Relaxed structures: F-43m AgI(110) on I-42d CuInS2(110)

3 cells of AgI(110) on 2 of CuInS2(110), with [1-1-2] along [1-10]; the film is strained by −1.6% and −2.5% in the plane and +2.9% along its normal. The learned potential PET-MAD placed the film on the substrate, for up to three pairs of terminations. DFT then relaxed up to 6 Å on each side of the interface, with the rest of the substrate held and the rest of the film rigid, and the same atoms of each slab alone.

The interface (24 Ag, 24 Cu, 24 I, 24 In and 48 S atoms), relaxed in r2SCAN+rVV10:
144
Lattice="4.4591 6.3681 0 -9.0945 6.3681 0 0 0 53.76" pbc="T T F"
S 1.046 3.769 6.619
S -1.272 10.137 6.619
S -1.075 0.843 6.743
S -3.393 7.211 6.743
Cu -0.854 2.984 7.419
In -5.427 5.997 7.351
In 1.35 5.997 7.351
Cu -3.172 9.352 7.419
Cu -4.719 3.312 8.601
Cu 2.058 3.312 8.601
S -2.435 3.916 8.688
S -4.753 10.284 8.688
In -9.027 6.399 8.768
In -2.251 6.399 8.768
S -6.765 7.344 8.908
S 0.012 7.344 8.908
S -5.639 4.064 10.593
S 1.138 4.064 10.593
In -1.183 3.179 10.703
Cu -5.688 6.367 10.702
Cu 1.089 6.367 10.702
In -3.501 9.547 10.703
S -3.504 7.072 10.828
S 3.273 7.072 10.828
S -6.908 7.072 12.539
S -0.131 7.072 12.539
Cu 0 0 12.652
In -4.547 3.184 12.652
In 2.229 3.184 12.652
Cu -2.318 6.368 12.652
S -2.231 4.072 12.765
S -4.549 10.441 12.765
S -1.072 0.888 14.483
S -3.39 7.256 14.483
Cu -1.159 3.184 14.596
In -5.706 6.368 14.596
In 1.071 6.368 14.596
Cu -3.477 9.552 14.596
S 1.028 3.888 14.708
S -1.29 10.256 14.708
S -2.36 3.888 16.426
S -4.678 10.256 16.426
In 0 0 16.539
Cu -4.547 3.184 16.539
Cu 2.23 3.184 16.539
In -2.318 6.368 16.539
S -6.778 7.256 16.652
S -0.001 7.257 16.652
S -5.619 4.072 18.37
S 1.157 4.073 18.37
In -1.159 3.184 18.483
Cu -5.706 6.368 18.483
Cu 1.071 6.368 18.483
In -3.477 9.552 18.483
S -3.519 7.072 18.595
S 3.257 7.072 18.595
S -6.908 7.072 20.313
S -0.131 7.072 20.313
Cu 0 0 20.426
In -4.547 3.184 20.426
In 2.23 3.184 20.426
Cu -2.318 6.368 20.426
S -2.231 4.072 20.539
S -4.549 10.441 20.539
S -1.072 0.888 22.257
S -3.39 7.256 22.257
Cu -1.159 3.184 22.37
In -5.706 6.368 22.37
In 1.071 6.368 22.37
Cu -3.477 9.552 22.37
S 1.028 3.888 22.482
S -1.29 10.256 22.482
S -2.335 3.878 24.209
S -4.685 10.268 24.184
Cu -4.518 3.181 24.299
In -2.328 6.356 24.31
In 4.436 6.377 24.313
Cu -6.861 9.54 24.311
S -6.799 7.247 24.432
S -0.008 7.25 24.422
S -5.565 4.037 26.164
S 1.189 4.038 26.171
Cu 1.047 6.318 26.249
In -3.429 9.58 26.217
In -1.16 3.234 26.317
Cu -5.828 6.296 26.287
S -3.66 7.107 26.294
S 3.203 7.107 26.36
Cu -2.141 6.204 27.591
Cu -8.82 6.233 27.704
S -0.125 6.93 28.096
In 0.033 9.356 28.13
In -6.664 9.531 28.125
S -6.837 7.06 28.237
S -2.25 4.122 28.344
S -4.408 10.45 28.293
Ag 0.486 1.012 30.249
Ag -5.982 6.128 30.341
Ag 0.604 6.214 30.308
I -1.511 9.64 30.543
I 1.862 3.657 30.827
I -2.009 1.915 31.178
I -4.009 6.838 32.273
Ag -2.755 4.291 32.448
I -8.426 5.941 32.843
I -0.264 5.918 33.032
Ag -5.683 4.776 33.055
Ag 2.454 5.915 33.78
Ag 0.245 1.374 35.04
I -2.014 3.055 35.039
Ag -4.332 7.742 35.04
Ag 0.186 7.742 35.04
I -6.591 9.423 35.039
I -2.073 9.423 35.039
Ag -2.044 4.558 37.41
Ag 2.474 4.558 37.41
I -8.82 6.239 37.409
I -4.302 6.239 37.409
I 0.215 6.239 37.409
Ag -2.102 10.926 37.41
Ag 0.245 1.374 39.78
I -2.014 3.055 39.779
Ag -4.332 7.742 39.78
Ag 0.186 7.742 39.78
I -6.591 9.423 39.779
I -2.073 9.423 39.779
I -8.82 6.239 42.149
I -4.302 6.239 42.149
I 0.215 6.239 42.149
Ag -2.044 4.558 42.15
Ag 2.474 4.558 42.15
Ag -2.102 10.926 42.15
I -2.066 2.954 44.453
I -6.642 9.322 44.453
I -2.125 9.322 44.453
Ag 0.18 1.155 44.671
Ag -4.397 7.524 44.671
Ag 0.121 7.524 44.671
Ag -6.566 5.51 45.653
Ag -2.048 5.51 45.653
Ag 2.47 5.51 45.653
I -8.825 6.245 47.126
I -4.307 6.245 47.126
I 0.211 6.245 47.126

The strained slab of F-43m AgI(110) alone (24 Ag and 24 I atoms), relaxed in r2SCAN+rVV10:
48
Lattice="4.4591 6.3681 0 -9.0945 6.3681 0 0 0 30.24" pbc="T T F"
I -1.916 3.092 6.587
I -2.042 9.462 6.613
I -6.537 9.352 6.712
Ag 0.262 8.671 7.946
Ag -4.235 8.593 8.091
Ag 0.259 2.377 8.206
Ag -2.041 4.298 9.058
Ag 2.378 4.377 9.082
Ag -2.178 10.708 9.069
I -4.313 6.085 9.317
I 0.167 6.192 9.256
I -4.415 12.507 9.284
Ag 0.246 1.371 11.588
I -2.013 3.053 11.586
Ag -4.331 7.739 11.588
Ag 0.187 7.739 11.588
I -6.59 9.421 11.586
I -2.072 9.421 11.586
Ag -2.043 4.555 13.958
Ag 2.475 4.555 13.958
I -8.819 6.237 13.956
I -4.301 6.237 13.956
I 0.216 6.237 13.956
Ag -2.101 10.923 13.958
Ag 0.246 1.371 16.328
I -2.013 3.053 16.326
Ag -4.331 7.739 16.328
Ag 0.187 7.739 16.328
I -6.59 9.421 16.326
I -2.072 9.421 16.326
Ag -2.043 4.555 18.697
Ag 2.475 4.555 18.697
I -8.819 6.237 18.696
I -4.301 6.237 18.696
I 0.216 6.237 18.696
Ag -2.101 10.923 18.697
I -2.065 2.951 21.001
I -6.641 9.319 21.001
I -2.124 9.319 21.001
Ag 0.181 1.153 21.218
Ag -4.395 7.521 21.218
Ag 0.122 7.521 21.218
Ag -6.565 5.507 22.2
Ag -2.047 5.507 22.2
Ag 2.471 5.507 22.2
I -8.824 6.243 23.673
I -4.306 6.243 23.673
I 0.212 6.243 23.673
